Relaxed structures: P21/m MoTe2(001) on P213 CoSi(111)

3 cells of MoTe2(001) on 2 of CoSi(111), with [100] along [10-1]; the film is strained by +2.2% and −2.2% in the plane and +0.2% along its normal. The learned potential PET-MAD placed the film on the substrate, for up to three pairs of terminations. DFT then relaxed up to 6 Å on each side of the interface, with the rest of the substrate held and the rest of the film rigid, and the same atoms of each slab alone.

The strained slab of P21/m MoTe2(001) alone (12 Mo and 24 Te atoms), relaxed in r2SCAN+rVV10:
36
Lattice="6.1884 0 0 0 10.7187 0 0 0 25.6" pbc="T T F"
Te 3.868 0.023 7.101
Te 3.872 3.599 7.097
Te 3.867 7.168 7.092
Te 0.811 1.811 7.683
Te 0.809 5.383 7.681
Te 0.809 8.954 7.683
Mo 3.263 1.815 9.034
Mo 3.262 5.388 9.032
Mo 3.263 8.945 9.032
Mo 5.483 0.024 9.264
Mo 5.484 3.6 9.264
Mo 5.482 7.166 9.261
Te 1.75 0.023 10.598
Te 1.749 3.599 10.602
Te 1.749 7.169 10.602
Te 4.867 1.811 11.204
Te 4.867 5.384 11.204
Te 4.868 8.955 11.202
Te 1.476 1.806 14.206
Te 1.476 5.379 14.206
Te 1.476 8.952 14.206
Te 4.545 0.026 14.805
Te 4.545 3.599 14.805
Te 4.545 7.171 14.805
Mo 2.095 0.024 16.152
Mo 2.095 3.597 16.152
Mo 2.095 7.17 16.152
Mo 6.054 1.812 16.366
Mo 6.054 5.385 16.366
Mo 6.054 8.958 16.366
Te 3.604 1.811 17.743
Te 3.604 5.384 17.743
Te 3.604 8.957 17.743
Te 0.485 0.024 18.315
Te 0.485 3.597 18.315
Te 0.485 7.17 18.315

The interface (40 Co, 12 Mo, 40 Si and 24 Te atoms), relaxed in r2SCAN+rVV10:
116
Lattice="6.1884 0 0 0 10.7187 0 0 0 38.4" pbc="T T F"
Si 3.09 1.792 6.752
Si 6.184 7.152 6.752
Co 0.002 3.572 7.224
Co 3.096 8.932 7.224
Si 5.623 1.494 7.705
Si 2.087 4.126 7.701
Si 4.672 5.104 7.705
Si 2.529 6.853 7.705
Si 5.181 9.485 7.701
Si 1.578 10.464 7.705
Co 3.781 0.431 8.504
Co 1.577 1.873 8.505
Co 3.927 3.06 8.504
Co 0.687 5.79 8.504
Co 4.671 7.232 8.505
Co 0.833 8.42 8.504
Si 0 3.574 9.35
Si 3.095 8.933 9.35
Co 0.002 0 9.574
Co 3.096 5.359 9.574
Si 2.127 0.552 10.271
Si 4.649 1.566 10.27
Si 2.508 3.244 10.27
Si 5.221 5.911 10.271
Si 1.555 6.926 10.27
Si 5.602 8.603 10.27
Co 0.651 2.162 11.043
Co 4.641 3.713 11.042
Co 0.895 4.842 11.042
Co 3.745 7.521 11.043
Co 1.546 9.072 11.042
Co 3.99 10.201 11.042
Si 0 0 11.844
Si 3.094 5.36 11.844
Co 3.094 1.786 12.078
Co 0 7.146 12.078
Si 5.221 2.345 12.789
Si 1.547 3.349 12.789
Si 5.609 5.025 12.789
Si 2.127 7.704 12.789
Si 4.641 8.708 12.789
Si 2.514 10.384 12.789
Co 4.636 0.153 13.563
Co 0.906 1.268 13.56
Co 3.738 3.941 13.56
Co 1.542 5.51 13.555
Co 4 6.628 13.559
Co 0.645 9.299 13.558
Si 3.1 1.786 14.379
Si 6.179 7.147 14.374
Co 6.186 3.571 14.577
Co 3.095 8.935 14.589
Si 5.61 1.463 15.33
Si 2.113 4.124 15.324
Si 4.644 5.132 15.321
Si 2.515 6.827 15.316
Si 5.207 9.491 15.322
Si 1.562 10.483 15.326
Co 3.776 0.392 16.108
Co 1.548 1.891 16.066
Co 3.967 3.072 16.09
Co 0.672 5.744 16.053
Co 4.631 7.265 16.099
Co 0.866 8.436 16.063
Si 6.146 3.574 16.844
Si 3.139 8.938 16.877
Co 6.181 0.002 17.121
Co 3.096 5.365 17.113
Si 2.079 0.528 17.904
Si 2.543 3.31 17.934
Si 5.139 5.901 17.945
Si 1.615 6.892 17.864
Si 5.593 8.662 17.915
Si 4.676 1.521 17.97
Co 0.705 2.199 18.42
Co 0.845 4.88 18.408
Co 1.546 9.017 18.41
Co 4.636 3.65 18.555
Co 3.807 7.553 18.578
Co 3.928 10.242 18.575
Te 1.036 5.325 20.725
Te 1.101 8.939 20.714
Te 0.986 1.831 20.756
Te 4.245 3.602 21.132
Te 4.162 7.199 21.127
Te 4.173 10.665 21.134
Mo 0.425 3.622 22.647
Mo 0.414 7.152 22.553
Mo 0.412 10.687 22.58
Mo 2.7 1.799 22.753
Mo 2.696 5.362 22.769
Mo 2.678 8.932 22.808
Te 5.122 1.779 24.136
Te 5.111 5.388 24.164
Te 5.121 8.926 24.153
Te 2.064 0.027 24.712
Te 2.128 3.576 24.728
Te 2.043 7.132 24.714
Te 4.96 0.006 27.695
Te 4.96 3.579 27.695
Te 4.96 7.151 27.695
Te 1.828 1.794 28.29
Te 1.828 5.366 28.29
Te 1.828 8.939 28.29
Mo 5.575 1.795 29.645
Mo 5.575 5.368 29.645
Mo 5.575 8.941 29.645
Mo 3.344 0.014 29.848
Mo 3.344 3.587 29.848
Mo 3.344 7.16 29.848
Te 0.894 0.014 31.235
Te 0.894 3.587 31.235
Te 0.894 7.16 31.235
Te 3.958 1.799 31.799
Te 3.958 5.371 31.799
Te 3.958 8.944 31.799

The strained slab of P21/m MoTe2(001) alone (12 Mo and 24 Te atoms), relaxed in r2SCAN+rVV10:
36
Lattice="6.1884 0 0 0 10.7187 0 0 0 25.6" pbc="T T F"
Te 0.756 1.811 7.098
Te 0.756 5.384 7.094
Te 0.758 8.957 7.095
Te 3.886 0.024 7.681
Te 3.885 3.597 7.683
Te 3.886 7.171 7.678
Mo 0.151 0.022 9.033
Mo 0.151 3.601 9.031
Mo 0.149 7.17 9.03
Mo 2.37 1.807 9.263
Mo 2.371 5.385 9.261
Mo 2.371 8.959 9.262
Te 4.826 1.811 10.598
Te 4.825 5.384 10.599
Te 4.825 8.957 10.6
Te 1.757 0.024 11.204
Te 1.757 3.598 11.2
Te 1.753 7.171 11.201
Te 4.561 0.021 14.208
Te 4.561 3.594 14.208
Te 4.561 7.167 14.208
Te 1.43 1.809 14.802
Te 1.43 5.382 14.802
Te 1.43 8.955 14.802
Mo 5.177 1.811 16.157
Mo 5.177 5.384 16.157
Mo 5.177 8.957 16.157
Mo 2.945 0.03 16.361
Mo 2.945 3.603 16.361
Mo 2.945 7.176 16.361
Te 0.495 0.03 17.748
Te 0.495 3.603 17.748
Te 0.495 7.176 17.748
Te 3.56 1.814 18.312
Te 3.56 5.387 18.312
Te 3.56 8.96 18.312

The interface (40 Co, 12 Mo, 40 Si and 24 Te atoms), relaxed in r2SCAN+rVV10:
116
Lattice="6.1884 0 0 0 10.7187 0 0 0 38.4" pbc="T T F"
Co 3.095 1.788 6.881
Co 0.001 7.147 6.881
Si 5.189 2.28 7.387
Si 1.623 3.354 7.393
Si 5.569 5.091 7.391
Si 2.094 7.64 7.387
Si 4.717 8.713 7.393
Si 2.475 10.45 7.391
Co 4.638 0.104 8.201
Co 0.864 1.293 8.201
Co 3.784 3.968 8.2
Co 1.544 5.463 8.201
Co 3.958 6.652 8.201
Co 0.69 9.327 8.2
Si 3.095 1.788 9.009
Si 0.001 7.147 9.009
Co 0.001 3.572 9.244
Co 3.095 8.931 9.244
Si 5.605 1.447 9.914
Si 2.134 4.132 9.913
Si 4.64 5.142 9.913
Si 2.511 6.807 9.914
Si 5.228 9.491 9.913
Si 1.546 10.501 9.913
Co 3.743 0.376 10.712
Co 1.548 1.929 10.711
Co 3.991 3.054 10.711
Co 0.649 5.735 10.712
Co 4.642 7.288 10.711
Co 0.896 8.413 10.711
Si 6.188 3.573 11.5
Si 3.094 8.933 11.5
Co 0.001 0 11.757
Co 3.095 5.359 11.757
Si 2.127 0.558 12.447
Si 4.641 1.563 12.447
Si 2.514 3.238 12.447
Si 5.221 5.918 12.447
Si 1.547 6.922 12.447
Si 5.609 8.597 12.447
Co 0.644 2.159 13.211
Co 4.641 3.722 13.211
Co 0.903 4.838 13.211
Co 3.739 7.518 13.211
Co 1.547 9.081 13.211
Co 3.997 10.197 13.211
Si 0.005 -0.001 14.041
Si 3.092 5.363 14.047
Co 3.092 1.788 14.28
Co 0.002 7.145 14.294
Si 5.215 2.331 14.966
Si 1.56 3.357 14.963
Si 5.6 5.041 14.967
Si 2.121 7.685 14.965
Si 4.665 8.707 14.963
Si 2.505 10.397 14.963
Co 4.652 0.148 15.74
Co 3.737 3.953 15.747
Co 0.901 1.262 15.755
Co 1.55 5.516 15.77
Co 3.998 6.621 15.765
Co 0.644 9.306 15.762
Si 3.076 1.787 16.57
Si 0.02 7.144 16.615
Co 0.007 3.579 16.677
Co 3.096 8.927 16.65
Si 5.609 1.47 17.536
Si 2.132 4.113 17.538
Si 4.697 5.157 17.536
Si 5.218 9.452 17.524
Si 2.486 6.815 17.561
Si 1.537 10.498 17.552
Co 3.756 0.324 18.192
Co 4.04 3.103 18.201
Co 1.516 1.907 18.309
Co 0.696 5.684 18.335
Co 4.588 7.302 18.261
Co 0.902 8.457 18.326
Si 3.028 8.921 18.837
Si 0.086 3.564 18.898
Te 4.146 0.133 20.55
Te 4.013 3.528 20.56
Te 4.29 7.185 20.702
Te 1.003 1.816 20.968
Te 0.968 5.413 21.005
Te 1.034 8.934 20.984
Mo 4.761 1.844 22.475
Mo 4.75 5.175 22.467
Mo 4.786 9.182 22.472
Mo 2.498 0.022 22.606
Mo 2.414 3.618 22.622
Mo 2.528 7.214 22.637
Te 6.184 7.179 23.896
Te 0.086 0.071 24.058
Te 0.029 3.592 24.093
Te 3.074 1.828 24.554
Te 3.082 5.392 24.568
Te 3.119 8.988 24.574
Te 0.224 1.84 27.57
Te 0.224 5.413 27.57
Te 0.224 8.986 27.57
Te 3.356 0.052 28.164
Te 3.356 3.625 28.164
Te 3.356 7.198 28.164
Mo 5.797 0.05 29.519
Mo 5.797 3.623 29.519
Mo 5.797 7.196 29.519
Mo 1.84 1.831 29.723
Mo 1.84 5.404 29.723
Mo 1.84 8.977 29.723
Te 4.29 1.831 31.11
Te 4.29 5.404 31.11
Te 4.29 8.977 31.11
Te 1.225 0.047 31.674
Te 1.225 3.62 31.674
Te 1.225 7.192 31.674
